Relaxed surfaces of ZnTi4N3 (P63/mmc)

Miller indices refer to the conventional cell with roughly a = 3.0 Å, c = 23.3 Å. A slab's termination, or an adsorbate's site, needn't be the most stable one. Unless it was free, the lattice is the bulk crystal's, which may come from another functional.

A (10-10) slab (24 N, 32 Ti and 8 Zn atoms), relaxed in r2SCAN:
64
Lattice="2.9928 0 0 0 23.1327 0 0 0 29.387" pbc="T T F"
Ti 1.496 15.085 8.458
Zn 0 17.35 8.518
Ti 1.496 19.614 8.458
N 0 13.888 9.051
N 0 20.811 9.051
Ti 1.496 12.793 10.089
Ti 1.496 21.906 10.089
Zn 1.496 17.35 10.581
N 0 0.054 10.813
N 0 11.512 10.813
Ti 0 15.12 10.81
Ti 0 19.579 10.81
N 1.496 13.994 11.712
N 1.496 20.705 11.712
Ti 1.496 1.138 11.776
Ti 1.496 10.428 11.776
N 0 2.478 12.469
N 0 9.089 12.469
Ti 0 12.832 12.584
Ti 0 21.867 12.584
Zn 0 17.35 12.722
N 1.496 0.012 13.385
Ti 1.496 3.521 13.352
Ti 1.496 8.045 13.352
N 1.496 11.554 13.385
Ti 1.496 15.146 13.409
Ti 1.496 19.553 13.409
Zn 0 5.783 14.244
Ti 0 1.247 14.303
Ti 0 10.319 14.303
N 0 14.062 14.299
N 0 20.637 14.299
N 1.496 2.496 15.088
N 1.496 9.07 15.088
Ti 1.496 12.814 15.084
Zn 1.496 17.35 15.143
Ti 1.496 21.885 15.084
Ti 0 3.58 15.978
Ti 0 7.986 15.978
N 0 11.579 16.002
Ti 0 15.088 16.035
Ti 0 19.611 16.035
N 0 23.12 16.002
Zn 1.496 5.783 16.665
Ti 1.496 1.266 16.803
Ti 1.496 10.301 16.803
N 1.496 14.044 16.918
N 1.496 20.655 16.918
Ti 0 12.705 17.611
Ti 0 21.994 17.611
N 0 2.428 17.675
N 0 9.139 17.675
Ti 1.496 3.553 18.577
Ti 1.496 8.013 18.577
N 1.496 11.62 18.574
N 1.496 23.079 18.574
Zn 0 5.783 18.806
Ti 0 1.226 19.298
Ti 0 10.34 19.298
N 1.496 2.322 20.336
N 1.496 9.245 20.336
Ti 0 3.518 20.929
Zn 1.496 5.783 20.869
Ti 0 8.048 20.929

A (10-10) slab with Ti4Zn4 beyond the crystal's formula (24 N, 36 Ti and 12 Zn atoms), relaxed in r2SCAN:
72
Lattice="2.9928 0 0 0 23.1327 0 0 0 29.387" pbc="T T F"
Ti 1.455 15.087 8.412
Ti 1.455 19.612 8.412
Zn 2.951 17.35 8.508
N 2.951 13.898 9.006
N 2.951 20.801 9.006
Zn 1.455 5.783 9.61
Ti 1.455 12.792 10.029
Ti 1.455 21.907 10.029
Zn 1.455 17.35 10.563
N 2.951 0.056 10.754
N 2.951 11.511 10.754
Ti 2.951 15.112 10.776
Ti 2.951 19.587 10.776
Ti 2.951 3.737 10.898
Ti 2.951 7.829 10.898
Ti 1.455 1.174 11.631
Ti 1.455 10.392 11.631
N 1.455 13.964 11.666
N 1.455 20.735 11.666
Zn 1.455 5.783 12.105
N 2.951 2.473 12.49
N 2.951 9.093 12.49
Ti 2.951 12.783 12.55
Ti 2.951 21.916 12.55
Zn 2.951 17.35 12.701
N 1.455 0.026 13.364
Ti 1.455 3.53 13.43
Ti 1.455 8.036 13.43
N 1.455 11.54 13.364
Ti 1.455 15.1 13.354
Ti 1.455 19.599 13.354
Ti 2.951 1.248 14.236
Ti 2.951 10.318 14.236
N 2.951 14.009 14.244
N 2.951 20.69 14.244
Zn 2.951 5.783 14.338
Zn 1.455 17.35 15.049
N 1.455 2.442 15.143
N 1.455 9.124 15.143
Ti 1.455 12.814 15.152
Ti 1.455 21.885 15.152
Ti 2.951 3.533 16.033
Ti 2.951 8.033 16.033
N 2.951 11.593 16.023
Ti 2.951 15.096 15.957
Ti 2.951 19.603 15.957
N 2.951 23.106 16.023
Zn 1.455 5.783 16.686
Ti 1.455 1.216 16.837
Ti 1.455 10.35 16.837
N 1.455 14.04 16.897
N 1.455 20.659 16.897
Zn 2.951 17.35 17.282
N 2.951 2.398 17.721
N 2.951 9.168 17.721
Ti 2.951 12.74 17.756
Ti 2.951 21.959 17.756
Ti 1.455 15.304 18.489
Ti 1.455 19.395 18.489
Ti 1.455 3.546 18.611
Ti 1.455 8.02 18.611
N 1.455 11.622 18.633
N 1.455 23.077 18.633
Zn 2.951 5.783 18.824
Ti 2.951 1.226 19.358
Ti 2.951 10.341 19.358
Zn 2.951 17.35 19.777
N 1.455 2.332 20.381
N 1.455 9.235 20.381
Zn 1.455 5.783 20.879
Ti 2.951 3.52 20.975
Ti 2.951 8.046 20.975

A (10-10) slab with N2Ti4Zn4 beyond the crystal's formula (26 N, 36 Ti and 12 Zn atoms), relaxed in r2SCAN:
74
Lattice="2.9928 0 0 0 23.1327 0 0 0 29.387" pbc="T T F"
Ti 1.537 15.101 8.435
Ti 1.537 19.595 8.425
Zn 0.04 17.348 8.53
N 0.04 13.912 9.024
N 0.04 20.782 9.016
Zn 1.537 5.446 9.549
Ti 1.537 21.887 10.036
N 1.537 8.893 10.134
Ti 1.537 12.802 10.051
Zn 1.537 17.345 10.585
Ti 0.04 7.938 10.75
N 0.04 0.035 10.758
N 0.04 11.561 10.787
Ti 0.04 15.119 10.801
Ti 0.04 19.576 10.791
Ti 0.04 3.664 10.866
Ti 1.537 10.304 11.5
Ti 1.537 1.147 11.637
N 1.537 13.963 11.685
N 1.537 20.721 11.681
Zn 1.537 5.792 12.028
N 0.04 2.453 12.485
N 0.04 9.087 12.497
Ti 0.04 12.78 12.57
Ti 0.04 21.903 12.559
Zn 0.04 17.348 12.728
N 1.537 0.017 13.369
Ti 1.537 3.533 13.404
Ti 1.537 8.013 13.429
N 1.537 11.537 13.374
Ti 1.537 15.107 13.382
Ti 1.537 19.594 13.376
Ti 0.04 1.247 14.232
Ti 0.04 10.328 14.239
Zn 0.04 5.769 14.305
N 0.04 14.005 14.268
N 0.04 20.682 14.263
N 1.537 2.451 15.124
N 1.537 9.128 15.119
Ti 1.537 12.804 15.148
Zn 1.537 17.363 15.082
Ti 1.537 21.886 15.155
Ti 0.04 3.538 16.011
Ti 0.04 8.026 16.005
N 0.04 11.596 16.013
Ti 0.04 15.119 15.958
Ti 0.04 19.6 15.983
N 0.04 23.116 16.018
Zn 1.537 5.785 16.659
Ti 1.537 1.23 16.828
Ti 1.537 10.353 16.817
N 1.537 14.046 16.89
N 1.537 20.68 16.902
Zn 0.04 17.341 17.359
N 0.04 2.411 17.706
N 0.04 9.17 17.702
Ti 0.04 21.986 17.75
Ti 0.04 12.829 17.887
Ti 1.537 19.468 18.521
Ti 1.537 3.557 18.596
Ti 1.537 8.013 18.586
N 1.537 11.571 18.6
Ti 1.537 15.195 18.637
N 1.537 23.098 18.629
Zn 0.04 5.787 18.803
Ti 0.04 10.331 19.336
N 0.04 14.24 19.253
Ti 0.04 1.246 19.351
Zn 0.04 17.687 19.838
N 1.537 2.35 20.371
N 1.537 9.221 20.363
Zn 1.537 5.784 20.858
Ti 0.04 3.538 20.963
Ti 0.04 8.032 20.952
